Relaxed surfaces of Cm3NbO7 (C2221)

Miller indices refer to the conventional cell with roughly a = 10.8 Å, b = 7.6 Å, c = 7.6 Å. A slab's termination, or an adsorbate's site, needn't be the most stable one. Unless it was free, the lattice is the bulk crystal's, which may come from another functional.

A (101) slab (Cm18Nb6O42), relaxed in r2SCAN with the first 22 atoms held:
66
Lattice="7.7446 0 0 0 13.1969 0 0 0 23.8034" pbc="T T F"
O 3.872 8.255 10.731
O 5.194 10.814 10.833
O 2.309 10.865 11.011
O 3.872 0.988 11.204
O 0 7.659 11.152
O 1.564 4.462 11.287
O 6.423 4.612 11.394
Cm 2.072 6.721 11.715
Cm 5.673 6.816 11.849
Cm 3.567 3.3 11.902
Nb 7.722 3.3 11.902
Cm 0.305 9.898 11.902
Nb 3.895 9.898 11.902
Cm 5.673 12.981 11.954
Cm 2.072 13.076 12.089
O 6.423 1.987 12.409
O 1.564 2.138 12.517
O 3.872 5.612 12.6
O 0 12.138 12.651
O 2.309 8.931 12.793
O 5.194 8.982 12.97
O 3.872 11.541 13.073
O 0.018 12.534 7.718
O 1.527 1.985 7.935
O 6.22 2.045 8.009
O 5.429 8.778 8.028
O 3.858 12.184 8.265
O 0.091 5.482 8.368
O 2.574 9.047 8.36
Nb 0.047 1.027 8.626
Cm 5.91 11.203 8.628
O 2.909 6.284 8.745
Nb 3.913 7.859 8.822
Cm 1.822 11.305 8.777
Cm 4.215 1.119 8.923
Cm 1.793 4.129 8.899
Cm 7.416 7.715 8.85
Cm 6.065 4.271 9.108
O 5.535 6.578 9.464
O 7.7 10.018 9.51
O 3.929 3.427 9.59
O 6.159 0.086 9.736
O 1.263 0.13 9.984
O 0.013 2.765 9.994
O 0.013 3.833 13.808
O 1.255 6.473 13.817
O 6.156 6.52 14.071
O 3.926 3.176 14.216
O 5.532 0.026 14.341
O 7.702 9.783 14.297
Cm 6.069 2.337 14.698
Cm 1.793 2.472 14.901
Cm 4.215 5.484 14.882
O 2.893 0.312 15.034
Cm 1.823 8.499 15.027
Nb 3.908 11.94 14.977
Cm 7.412 12.085 14.956
Nb 0.046 5.581 15.177
Cm 5.909 8.6 15.177
O 0.087 1.125 15.439
O 3.857 7.615 15.538
O 2.575 10.75 15.452
O 6.219 4.559 15.794
O 5.428 11.022 15.771
O 1.526 4.623 15.866
O 0.019 7.268 16.088

A (101) slab (Cm18Nb6O42), relaxed in r2SCAN with the first 22 atoms held:
66
Lattice="7.7446 0 0 0 13.1969 0 0 0 23.8034" pbc="T T F"
O 3.872 8.255 9.479
O 5.194 10.814 9.582
O 2.309 10.865 9.76
O 0 7.659 9.901
O 3.872 0.988 9.952
O 1.564 4.462 10.036
O 6.423 4.612 10.143
Cm 2.072 6.721 10.464
Cm 5.673 6.816 10.598
Cm 3.567 3.3 10.651
Nb 7.722 3.3 10.651
Cm 0.305 9.898 10.651
Nb 3.895 9.898 10.651
Cm 5.673 12.981 10.703
Cm 2.072 13.076 10.837
O 6.423 1.987 11.158
O 1.564 2.138 11.266
O 3.872 5.612 11.349
O 0 12.138 11.4
O 2.309 8.931 11.541
O 5.194 8.982 11.719
O 3.872 11.541 11.822
O 0.029 12.543 6.469
O 1.552 1.983 6.707
O 6.235 2.05 6.752
O 5.418 8.782 6.76
O 3.856 12.19 7.02
O 0.111 5.498 7.133
O 2.536 9.011 7.14
Nb 0.05 1.031 7.38
O 3.004 6.244 7.365
Cm 5.912 11.215 7.38
Cm 1.825 11.301 7.532
Cm 1.813 4.132 7.64
Cm 7.414 7.732 7.598
Nb 3.919 7.851 7.556
Cm 4.214 1.128 7.67
Cm 6.077 4.284 7.857
O 5.554 6.594 8.232
O 3.941 3.43 8.344
O 7.692 10.029 8.261
O 6.165 0.095 8.478
O 1.264 0.122 8.744
O 0.016 2.77 8.743
O 0.016 3.829 12.558
O 1.263 6.477 12.557
O 6.164 6.505 12.823
O 3.941 3.17 12.957
O 7.691 9.766 13.039
O 5.555 0.004 13.068
Cm 6.076 2.314 13.444
Cm 4.214 5.471 13.631
Cm 1.813 2.468 13.661
Nb 3.919 11.945 13.746
Cm 7.414 12.063 13.703
Cm 1.825 8.495 13.769
O 3.007 0.356 13.944
Nb 0.05 5.568 13.922
Cm 5.911 8.581 13.921
O 0.112 1.101 14.166
O 2.535 10.786 14.159
O 3.856 7.606 14.281
O 6.235 4.55 14.549
O 5.418 11.016 14.543
O 1.552 4.617 14.595
O 0.029 7.253 14.833

A (101) slab with OH added as an adsorbate (Cm18HNb6O43, net moment 0.6 μB), relaxed in r2SCAN with the first 22 atoms held:
68
Lattice="7.7446 0 0 0 13.1969 0 0 0 23.8034" pbc="T T F"
O 0.029 12.543 6.47
O 1.552 1.983 6.708
O 6.235 2.05 6.752
O 5.418 8.782 6.761
O 3.856 12.19 7.021
O 0.111 5.498 7.133
O 2.536 9.011 7.141
Nb 0.05 1.031 7.381
O 3.004 6.244 7.365
Cm 5.912 11.215 7.381
Cm 1.825 11.301 7.533
Cm 1.813 4.132 7.641
Cm 7.414 7.732 7.599
Nb 3.919 7.851 7.557
Cm 4.214 1.128 7.671
Cm 6.077 4.284 7.857
O 5.554 6.594 8.232
O 3.941 3.43 8.345
O 7.692 10.029 8.262
O 6.165 0.095 8.479
O 1.264 0.122 8.745
O 0.016 2.77 8.744
O 3.789 8.164 9.497
O 5.163 10.769 9.528
O 0.037 7.676 9.847
O 2.28 10.84 9.759
O 3.898 1.007 9.954
O 1.639 4.483 9.964
O 6.437 4.613 10.144
Cm 2.033 6.693 10.609
Cm 5.68 6.823 10.576
Cm 0.303 9.891 10.634
Nb 0.018 3.297 10.655
Cm 3.628 3.294 10.655
Nb 3.877 9.958 10.685
Cm 5.686 12.97 10.712
Cm 2.078 13.078 10.854
O 6.439 1.997 11.171
O 1.62 2.167 11.291
O 3.911 5.583 11.367
O 7.741 12.082 11.488
O 2.307 8.951 11.583
O 5.238 8.976 11.655
O 3.907 11.526 11.795
O 0.05 3.865 12.558
O 1.363 6.488 12.693
O 6.194 6.52 12.809
O 3.938 3.206 13.019
O 7.698 9.683 13.035
O 5.506 0.074 13.08
O 2.647 0.241 13.186
Cm 6.067 2.334 13.476
Cm 1.798 2.43 13.635
Cm 4.26 5.485 13.627
Cm 7.384 12.131 13.721
Cm 1.859 8.54 13.82
Cm 5.915 8.646 13.818
Nb 3.844 12.1 13.905
Nb 0.059 5.583 13.996
O 2.564 10.799 14.221
O 0.059 1.14 14.263
O 3.988 7.688 14.276
O 5.439 10.923 14.301
O 6.221 4.579 14.571
O 1.499 4.616 14.686
O 0.02 7.302 14.849
O 3.954 13.132 15.575
H 4.257 12.726 16.391

A (101) slab with OH added as an adsorbate (Cm18HNb6O43, net moment 0.4 μB), relaxed in r2SCAN with the first 22 atoms held:
68
Lattice="7.7446 0 0 0 13.1969 0 0 0 23.8034" pbc="T T F"
O 0.029 12.543 6.47
O 1.552 1.983 6.708
O 6.235 2.05 6.752
O 5.418 8.782 6.761
O 3.856 12.19 7.021
O 0.111 5.498 7.133
O 2.536 9.011 7.141
Nb 0.05 1.031 7.381
O 3.004 6.244 7.365
Cm 5.912 11.215 7.381
Cm 1.825 11.301 7.533
Cm 1.813 4.132 7.641
Cm 7.414 7.732 7.599
Nb 3.919 7.851 7.557
Cm 4.214 1.128 7.671
Cm 6.077 4.284 7.857
O 5.554 6.594 8.232
O 3.941 3.43 8.345
O 7.692 10.029 8.262
O 6.165 0.095 8.479
O 1.264 0.122 8.745
O 0.016 2.77 8.744
O 3.795 8.163 9.495
O 5.156 10.781 9.524
O 0.035 7.672 9.846
O 2.281 10.843 9.764
O 3.901 1.008 9.95
O 1.642 4.481 9.959
O 6.437 4.611 10.141
Cm 2.036 6.694 10.604
Cm 5.684 6.82 10.58
Nb 0.018 3.295 10.656
Cm 3.627 3.294 10.656
Cm 0.312 9.888 10.654
Nb 3.889 9.955 10.691
Cm 5.687 12.977 10.713
Cm 2.081 13.067 10.85
O 6.439 1.998 11.174
O 1.622 2.163 11.286
O 3.914 5.577 11.361
O 7.73 12.096 11.471
O 2.323 8.945 11.581
O 5.261 8.977 11.642
O 3.91 11.514 11.811
O 0.055 3.869 12.555
O 1.356 6.486 12.683
O 6.194 6.519 12.802
O 3.937 3.191 13.014
O 0.002 9.721 13.037
O 5.495 0.088 13.086
O 2.598 0.204 13.157
Cm 6.072 2.339 13.485
Cm 1.812 2.389 13.62
Cm 4.256 5.486 13.628
Cm 7.388 12.123 13.707
Cm 1.867 8.533 13.827
Cm 5.934 8.631 13.825
Nb 3.86 12.096 13.907
Nb 0.072 5.567 13.986
O 5.444 10.912 14.246
O 0.059 1.143 14.27
O 3.961 7.656 14.269
O 2.6 10.817 14.302
O 6.227 4.578 14.566
O 1.512 4.604 14.675
O 0.034 7.291 14.842
O 4.04 13.18 15.541
H 3.779 12.869 16.412

A (101) slab with OH added as an adsorbate (Cm18HNb6O43, net moment 0.6 μB), relaxed in r2SCAN with the first 22 atoms held:
68
Lattice="7.7446 0 0 0 13.1969 0 0 0 23.8034" pbc="T T F"
O 0.029 12.543 6.47
O 1.552 1.983 6.708
O 6.235 2.05 6.752
O 5.418 8.782 6.761
O 3.856 12.19 7.021
O 0.111 5.498 7.133
O 2.536 9.011 7.141
Nb 0.05 1.031 7.381
O 3.004 6.244 7.365
Cm 5.912 11.215 7.381
Cm 1.825 11.301 7.533
Cm 1.813 4.132 7.641
Cm 7.414 7.732 7.599
Nb 3.919 7.851 7.557
Cm 4.214 1.128 7.671
Cm 6.077 4.284 7.857
O 5.554 6.594 8.232
O 3.941 3.43 8.345
O 7.692 10.029 8.262
O 6.165 0.095 8.479
O 1.264 0.122 8.745
O 0.016 2.77 8.744
O 3.789 8.164 9.497
O 5.162 10.769 9.528
O 0.036 7.676 9.847
O 2.279 10.84 9.759
O 3.898 1.007 9.953
O 1.639 4.482 9.964
O 6.438 4.614 10.144
Cm 2.032 6.693 10.609
Cm 5.68 6.823 10.577
Cm 0.303 9.891 10.636
Nb 0.017 3.297 10.655
Cm 3.627 3.294 10.656
Nb 3.876 9.957 10.685
Cm 5.686 12.969 10.71
Cm 2.078 13.079 10.853
O 6.437 1.997 11.17
O 1.619 2.165 11.293
O 3.91 5.583 11.366
O 7.742 12.083 11.484
O 2.307 8.951 11.582
O 5.238 8.977 11.655
O 3.905 11.528 11.795
O 0.049 3.864 12.559
O 1.359 6.487 12.691
O 6.191 6.52 12.809
O 3.936 3.205 13.018
O 7.697 9.686 13.032
O 5.508 0.071 13.075
O 2.644 0.238 13.195
Cm 6.063 2.332 13.476
Cm 1.796 2.431 13.637
Cm 4.257 5.485 13.627
Cm 7.386 12.132 13.718
Cm 1.858 8.541 13.82
Cm 5.913 8.647 13.819
Nb 3.846 12.097 13.902
Nb 0.056 5.584 13.995
O 2.567 10.795 14.221
O 0.056 1.142 14.264
O 3.984 7.687 14.274
O 5.441 10.924 14.302
O 6.22 4.579 14.57
O 1.499 4.618 14.684
O 0.018 7.303 14.848
O 3.974 13.134 15.571
H 4.369 12.743 16.354

A (101) slab with O added as an adsorbate (Cm18Nb6O43), relaxed in r2SCAN with the first 22 atoms held:
67
Lattice="7.7446 0 0 0 13.1969 0 0 0 23.8034" pbc="T T F"
O 0.029 12.543 6.47
O 1.552 1.983 6.708
O 6.235 2.05 6.752
O 5.418 8.782 6.761
O 3.856 12.19 7.021
O 0.111 5.498 7.133
O 2.536 9.011 7.141
Nb 0.05 1.031 7.381
O 3.004 6.244 7.365
Cm 5.912 11.215 7.381
Cm 1.825 11.301 7.533
Cm 1.813 4.132 7.641
Cm 7.414 7.732 7.599
Nb 3.919 7.851 7.557
Cm 4.214 1.128 7.671
Cm 6.077 4.284 7.857
O 5.554 6.594 8.232
O 3.941 3.43 8.345
O 7.692 10.029 8.262
O 6.165 0.095 8.479
O 1.264 0.122 8.745
O 0.016 2.77 8.744
O 3.806 8.236 9.511
O 5.427 10.834 9.672
O 2.479 10.815 9.752
O 3.938 1.013 9.943
O 0.067 7.67 9.858
O 1.4 4.65 10.029
O 6.214 4.459 10.143
Cm 5.717 6.748 10.606
Cm 7.537 9.926 10.625
Cm 4.152 3.271 10.702
Nb 0.108 3.359 10.672
Cm 2.049 6.813 10.714
Nb 3.927 9.928 10.677
Cm 5.825 13.089 10.655
Cm 2.118 13.034 10.765
O 1.476 2.084 11.208
O 6.197 2.091 11.377
O 3.886 5.585 11.397
O 5.551 8.968 11.52
O 0.02 12.136 11.495
O 4.049 11.729 11.814
O 2.799 9.008 11.867
O 0.08 3.886 12.549
O 6.623 6.5 12.687
O 1.697 6.555 12.874
O 3.85 3.156 13.019
O 0.279 9.678 12.961
O 2.292 0.028 13.128
Cm 1.693 2.389 13.52
O 5.595 11.044 13.639
Cm 5.952 2.414 13.726
Cm 3.65 5.483 13.683
Cm 6.08 8.599 13.82
Cm 0.232 11.957 13.775
Nb 3.784 12.167 13.755
Nb 0.018 5.599 14.015
Cm 2 8.602 14.022
O 7.676 1.061 14.114
O 4.055 7.624 14.306
O 4.655 0.435 14.408
O 1.621 4.565 14.568
O 2.582 10.993 14.604
O 6.3 4.576 14.651
O 0.097 7.263 14.93
O 6.184 10.827 14.978

A (101) slab with O added as an adsorbate (Cm18Nb6O43, net moment 0.9 μB), relaxed in r2SCAN with the first 22 atoms held:
67
Lattice="7.7446 0 0 0 13.1969 0 0 0 23.8034" pbc="T T F"
O 0.029 12.543 6.47
O 1.552 1.983 6.708
O 6.235 2.05 6.752
O 5.418 8.782 6.761
O 3.856 12.19 7.021
O 0.111 5.498 7.133
O 2.536 9.011 7.141
Nb 0.05 1.031 7.381
O 3.004 6.244 7.365
Cm 5.912 11.215 7.381
Cm 1.825 11.301 7.533
Cm 1.813 4.132 7.641
Cm 7.414 7.732 7.599
Nb 3.919 7.851 7.557
Cm 4.214 1.128 7.671
Cm 6.077 4.284 7.857
O 5.554 6.594 8.232
O 3.941 3.43 8.345
O 7.692 10.029 8.262
O 6.165 0.095 8.479
O 1.264 0.122 8.745
O 0.016 2.77 8.744
O 3.786 8.155 9.49
O 5.184 10.763 9.518
O 2.263 10.845 9.74
O 0.027 7.671 9.841
O 3.897 1.012 9.948
O 1.642 4.494 9.958
O 6.438 4.622 10.136
Cm 2.036 6.712 10.618
Cm 5.677 6.829 10.574
Cm 0.29 9.901 10.611
Nb 0.015 3.309 10.669
Cm 3.622 3.302 10.655
Nb 3.874 9.997 10.691
Cm 5.683 12.98 10.724
Cm 2.068 13.086 10.855
O 6.432 2.009 11.172
O 1.628 2.171 11.274
O 3.919 5.583 11.361
O 7.732 12.079 11.476
O 2.301 8.981 11.586
O 5.234 8.981 11.639
O 3.905 11.572 11.714
O 0.065 3.86 12.552
O 1.381 6.507 12.694
O 6.191 6.544 12.787
O 3.947 3.214 13.012
O 7.663 9.666 13.038
O 5.519 0.091 13.055
O 2.539 0.222 13.056
Cm 6.062 2.332 13.493
Cm 1.829 2.372 13.64
Cm 4.272 5.494 13.629
Cm 7.398 12.131 13.737
Cm 1.883 8.632 13.845
Cm 5.912 8.684 13.791
Nb 0.089 5.61 13.99
Nb 3.838 12.161 14.014
O 0.048 1.162 14.258
O 4.047 7.742 14.26
O 2.461 10.839 14.253
O 5.455 10.909 14.252
O 6.228 4.599 14.537
O 1.518 4.631 14.669
O 0.031 7.324 14.834
O 3.902 13.189 15.425

A (101) slab with O2H added as an adsorbate (Cm18HNb6O44, net moment 0.6 μB), relaxed in r2SCAN with the first 22 atoms held:
69
Lattice="7.7446 0 0 0 13.1969 0 0 0 23.8034" pbc="T T F"
O 0.029 12.543 6.47
O 1.552 1.983 6.708
O 6.235 2.05 6.752
O 5.418 8.782 6.761
O 3.856 12.19 7.021
O 0.111 5.498 7.133
O 2.536 9.011 7.141
Nb 0.05 1.031 7.381
O 3.004 6.244 7.365
Cm 5.912 11.215 7.381
Cm 1.825 11.301 7.533
Cm 1.813 4.132 7.641
Cm 7.414 7.732 7.599
Nb 3.919 7.851 7.557
Cm 4.214 1.128 7.671
Cm 6.077 4.284 7.857
O 5.554 6.594 8.232
O 3.941 3.43 8.345
O 7.692 10.029 8.262
O 6.165 0.095 8.479
O 1.264 0.122 8.745
O 0.016 2.77 8.744
O 3.787 8.169 9.501
O 5.156 10.766 9.533
O 0.04 7.676 9.849
O 2.285 10.833 9.764
O 3.898 1.003 9.956
O 1.635 4.482 9.967
O 6.43 4.605 10.143
Cm 3.618 3.298 10.649
Cm 2.024 6.682 10.625
Cm 5.689 6.816 10.573
Cm 0.306 9.89 10.637
Nb 0.01 3.29 10.673
Nb 3.876 9.929 10.671
Cm 5.691 12.973 10.709
Cm 2.072 13.083 10.849
O 6.444 1.985 11.183
O 1.618 2.16 11.304
O 3.915 5.598 11.344
O 7.741 12.074 11.493
O 2.308 8.948 11.595
O 5.241 8.977 11.657
O 3.899 11.52 11.806
O 0.045 3.884 12.556
O 1.407 6.461 12.725
O 6.2 6.509 12.804
O 3.935 3.244 12.969
O 7.705 9.672 13.047
O 5.511 0.062 13.074
O 2.624 0.206 13.193
Cm 6.032 2.314 13.509
Cm 4.259 5.49 13.603
Cm 1.833 2.391 13.662
Cm 7.387 12.133 13.729
Cm 1.859 8.519 13.836
Cm 5.927 8.632 13.823
Nb 3.851 12.042 13.832
Nb 0.058 5.55 14.006
O 0.054 1.143 14.273
O 4.002 7.69 14.28
O 2.571 10.783 14.266
O 5.441 10.902 14.288
O 6.208 4.572 14.585
O 1.475 4.577 14.724
O 0.022 7.283 14.846
O 4.025 1.409 15.317
O 4.058 13.162 15.533
H 4.111 1.703 16.234

A (101) slab (Cm18Nb6O42), relaxed in r2SCAN with the first 22 atoms held:
66
Lattice="7.7446 0 0 0 13.1969 0 0 0 23.8034" pbc="T T F"
O 0.029 12.543 6.47
O 1.552 1.983 6.708
O 6.235 2.05 6.752
O 5.418 8.782 6.761
O 3.856 12.19 7.021
O 0.111 5.498 7.133
O 2.536 9.011 7.141
Nb 0.05 1.031 7.381
O 3.004 6.244 7.365
Cm 5.912 11.215 7.381
Cm 1.825 11.301 7.533
Cm 1.813 4.132 7.641
Cm 7.414 7.732 7.599
Nb 3.919 7.851 7.557
Cm 4.214 1.128 7.671
Cm 6.077 4.284 7.857
O 5.554 6.594 8.232
O 3.941 3.43 8.345
O 7.692 10.029 8.262
O 6.165 0.095 8.479
O 1.264 0.122 8.745
O 0.016 2.77 8.744
O 3.804 8.205 9.51
O 5.168 10.778 9.592
O 2.286 10.858 9.768
O 0.016 7.665 9.863
O 3.896 1.008 9.957
O 1.635 4.461 9.989
O 6.43 4.606 10.164
Cm 2.005 6.689 10.63
Cm 5.682 6.826 10.616
Nb 0.028 3.318 10.675
Cm 3.641 3.302 10.664
Cm 0.289 9.897 10.659
Nb 3.85 9.909 10.666
Cm 5.693 12.967 10.706
Cm 2.009 13.127 10.755
O 6.483 1.966 11.161
O 1.665 2.144 11.385
O 3.89 5.596 11.379
O 0.031 12.108 11.489
O 2.283 8.946 11.575
O 5.138 9.024 11.756
O 3.784 11.648 11.811
O 0.027 3.869 12.55
O 1.281 6.49 12.679
O 6.172 6.51 12.851
O 3.998 3.174 12.986
O 7.665 9.732 13.059
O 5.582 13.191 13.058
Cm 6.118 2.284 13.451
Cm 1.895 2.432 13.736
Cm 4.231 5.47 13.654
Cm 7.432 12.031 13.736
Cm 1.814 8.539 13.825
Nb 3.911 11.991 13.766
Nb 0.04 5.56 14.009
Cm 5.886 8.586 13.951
O 2.454 10.882 14.14
O 3.168 0.427 14.208
O 0.167 1.071 14.152
O 3.838 7.611 14.306
O 5.37 11.002 14.54
O 6.237 4.535 14.591
O 1.528 4.58 14.655
O 0.008 7.249 14.901
